Relaxed structures from a DFT study of these cases:
- HfCl4 adsorbed on a full inhibitor layer of N,N-dimethylaniline (bound by PhNMe2 → C8H10N* + ½ H2; 2.0 per nm²) on bare W(110)
- the reaction HfCl4 → HfCl3* + Cl* at a full inhibitor layer of N,N-dimethylaniline (bound by PhNMe2 → C8H10N* + ½ H2; 2.0 per nm²) on bare W(110)
- HfCl4 adsorbed on a full inhibitor layer of N,N-dimethylaniline (bound by PhNMe2 → C8H10N* + ½ H2; 2.0 per nm²), less one molecule per cell, on bare W(110)
- the reaction HfCl4 → HfCl3* + Cl* at a full inhibitor layer of N,N-dimethylaniline (bound by PhNMe2 → C8H10N* + ½ H2; 2.0 per nm²), less one molecule per cell, on bare W(110)

They can include metastable forms and reference structures, such as a clean host or a free molecule. Learned potentials proposed many of the starting structures, and made any amorphous part.

A slab (C16H20N2W84), relaxed in r2SCAN+rVV10 with the first 42 atoms held:
122
Lattice="12.9382 0 0 -5.9863 11.47 0 0 0 25" pbc="T T F"
W 3.862 0.273 6
W 11.586 0.819 6
W 6.373 1.365 6
W 1.159 1.912 6
W 8.883 2.458 6
W 3.669 3.004 6
W -1.545 3.55 6
W 6.179 4.096 6
W 0.965 4.643 6
W 8.69 5.189 6
W 3.476 5.735 6
W -1.738 6.281 6
W 5.986 6.827 6
W 0.772 7.374 6
W 8.497 7.92 6
W 3.283 8.466 6
W -1.931 9.012 6
W 5.793 9.558 6
W 0.579 10.104 6
W -4.635 10.651 6
W 3.09 11.197 6
W 0 0 8.235
W 7.724 0.546 8.235
W 2.51 1.092 8.235
W 10.235 1.639 8.235
W 5.021 2.185 8.235
W -0.193 2.731 8.235
W 7.531 3.277 8.235
W 2.317 3.823 8.235
W 10.042 4.37 8.235
W 4.828 4.916 8.235
W -0.386 5.462 8.235
W 7.338 6.008 8.235
W 2.124 6.554 8.235
W -3.09 7.101 8.235
W 4.635 7.647 8.235
W -0.579 8.193 8.235
W 7.145 8.739 8.235
W 1.931 9.285 8.235
W -3.283 9.832 8.235
W 4.441 10.378 8.235
W -0.772 10.924 8.235
W 3.863 0.275 10.471
W 11.598 0.812 10.487
W 6.364 1.356 10.474
W 1.155 1.895 10.474
W 8.877 2.465 10.463
W 3.674 3.014 10.472
W -1.55 3.541 10.477
W 6.196 4.1 10.46
W 0.964 4.649 10.488
W 8.69 5.197 10.453
W 3.472 5.749 10.46
W -1.745 6.282 10.484
W 5.983 6.813 10.476
W 0.769 7.373 10.456
W 8.488 7.913 10.488
W 3.276 8.473 10.476
W -1.928 9.017 10.468
W 5.795 9.552 10.49
W 0.585 10.105 10.477
W -4.635 10.643 10.461
W 3.092 11.218 10.47
W 2.545 1.098 12.615
W 5.048 2.151 12.635
W 7.532 3.268 12.574
W 2.349 3.775 12.629
W 10.025 4.38 12.649
W -0.425 5.489 12.647
W -3.071 7.14 12.633
W -0.601 8.188 12.627
W 7.2 8.753 12.637
W 1.9 9.272 12.6
W -3.259 9.863 12.627
W -0.766 10.917 12.649
W 12.926 0.002 12.745
W 7.721 0.512 12.658
W 10.187 1.666 12.691
W -0.172 2.756 12.693
W 4.822 4.882 12.686
W 7.342 6.006 12.713
W 2.112 6.539 12.745
W 4.61 7.674 12.729
W 4.43 10.365 12.762
C -1.305 4.281 14.441
C 9.566 0.472 14.643
C 3.251 4.941 14.574
C 7.62 7.313 14.553
C 11.648 1.785 14.725
C 5.401 6.152 14.701
N -0.58 3.033 14.826
H 10.584 4.279 14.827
C 4.701 4.886 14.839
C 3.246 7.391 14.796
H 8.504 0.439 14.946
C 12.472 0.573 14.876
C 10.219 1.752 14.886
H 2.747 4 14.868
N 6.849 6.108 14.86
C 2.482 6.164 14.864
C 4.709 7.434 14.881
H 7.128 8.261 14.853
C 4.314 10.685 14.894
C 5.763 10.791 14.875
H -0.825 5.112 14.984
H 8.574 7.271 15.082
H 2.746 8.28 15.173
H 6.296 9.96 15.318
H 9.676 2.54 15.389
H 5.097 4.07 15.427
H 0.413 0.611 15.508
H 1.638 6.124 15.545
H 5.152 8.172 15.546
H 3.863 9.951 15.553
H 7.077 4.23 15.778
H 0.824 4.147 15.884
C 7.376 5.266 15.937
H 8.463 5.312 15.894
H 1.069 2.406 15.977
C 0.316 3.19 15.977
H -0.259 3.163 16.909
H 7.021 5.618 16.911

A slab (C16Cl4H20HfN2W84), relaxed in r2SCAN+rVV10 with the first 42 atoms held:
127
Lattice="12.9382 0 0 -5.9863 11.47 0 0 0 25" pbc="T T F"
W 3.862 0.273 6
W 11.586 0.819 6
W 6.373 1.365 6
W 1.159 1.912 6
W 8.883 2.458 6
W 3.669 3.004 6
W -1.545 3.55 6
W 6.179 4.096 6
W 0.965 4.643 6
W 8.69 5.189 6
W 3.476 5.735 6
W -1.738 6.281 6
W 5.986 6.827 6
W 0.772 7.374 6
W 8.497 7.92 6
W 3.283 8.466 6
W -1.931 9.012 6
W 5.793 9.558 6
W 0.579 10.104 6
W -4.635 10.651 6
W 3.09 11.197 6
W 0 0 8.235
W 7.724 0.546 8.235
W 2.51 1.092 8.235
W 10.235 1.639 8.235
W 5.021 2.185 8.235
W -0.193 2.731 8.235
W 7.531 3.277 8.235
W 2.317 3.823 8.235
W 10.042 4.37 8.235
W 4.828 4.916 8.235
W -0.386 5.462 8.235
W 7.338 6.008 8.235
W 2.124 6.554 8.235
W -3.09 7.101 8.235
W 4.635 7.647 8.235
W -0.579 8.193 8.235
W 7.145 8.739 8.235
W 1.931 9.285 8.235
W -3.283 9.832 8.235
W 4.441 10.378 8.235
W -0.772 10.924 8.235
W 3.852 0.275 10.469
W 11.6 0.816 10.482
W 6.361 1.356 10.461
W 1.147 1.901 10.463
W 8.88 2.472 10.454
W 3.671 3.014 10.483
W -1.548 3.545 10.477
W 6.188 4.092 10.475
W 0.966 4.646 10.485
W 8.685 5.201 10.453
W 3.477 5.744 10.464
W -1.741 6.287 10.478
W 5.984 6.81 10.475
W 0.77 7.372 10.462
W 8.491 7.923 10.492
W 3.277 8.474 10.476
W -1.927 9.019 10.471
W 5.793 9.555 10.482
W 0.591 10.093 10.452
W -4.635 10.648 10.47
W 3.091 11.217 10.462
W 7.766 0.561 12.599
W 2.527 1.111 12.644
W 7.547 3.278 12.571
W 2.35 3.782 12.644
W 10.027 4.386 12.648
W -0.418 5.48 12.642
W -3.074 7.141 12.617
W 7.166 8.756 12.621
W 1.897 9.295 12.59
W -0.709 10.882 12.61
W 12.904 0.01 12.732
W 10.201 1.683 12.679
W -0.164 2.748 12.696
W 4.814 4.887 12.694
W 7.334 6.008 12.71
W 2.127 6.53 12.725
W 4.604 7.683 12.722
W -0.623 8.128 12.662
W -3.263 9.874 12.749
W 5.095 2.091 12.756
W 4.424 10.379 12.767
C -1.336 4.315 14.43
C 7.596 7.334 14.532
C 9.564 0.487 14.643
C 3.234 4.968 14.595
C 11.628 1.826 14.73
C 5.376 6.197 14.701
Cl 0.122 9.498 14.656
N -0.612 3.079 14.831
H 10.549 4.325 14.814
C 4.684 4.935 14.841
C 3.222 7.416 14.808
H 7.112 8.293 14.817
H 8.504 0.445 14.941
C 12.459 0.622 14.883
C 10.2 1.777 14.877
H 2.742 4.028 14.913
N 6.824 6.144 14.856
C 2.462 6.191 14.868
C 4.684 7.472 14.879
C 4.326 10.71 14.899
C 5.774 10.835 14.9
Hf 3.842 0.324 14.968
H -0.862 5.151 14.973
H 8.544 7.299 15.068
H 2.723 8.303 15.184
Cl -3.224 9.608 15.319
Cl 5.747 1.879 15.363
H 9.641 2.559 15.372
H 5.083 4.132 15.44
H 6.321 10.017 15.351
H 0.423 0.68 15.481
H 1.598 6.154 15.523
H 5.129 8.216 15.534
H 3.876 9.969 15.551
H 0.751 4.213 15.924
H 7.018 4.301 15.858
H 8.432 5.359 15.909
C 0.242 3.256 16.013
C 7.344 5.333 15.964
H 0.991 2.475 16.063
H -0.37 3.244 16.921
H 7.007 5.738 16.923
Cl 2.791 1.175 16.967
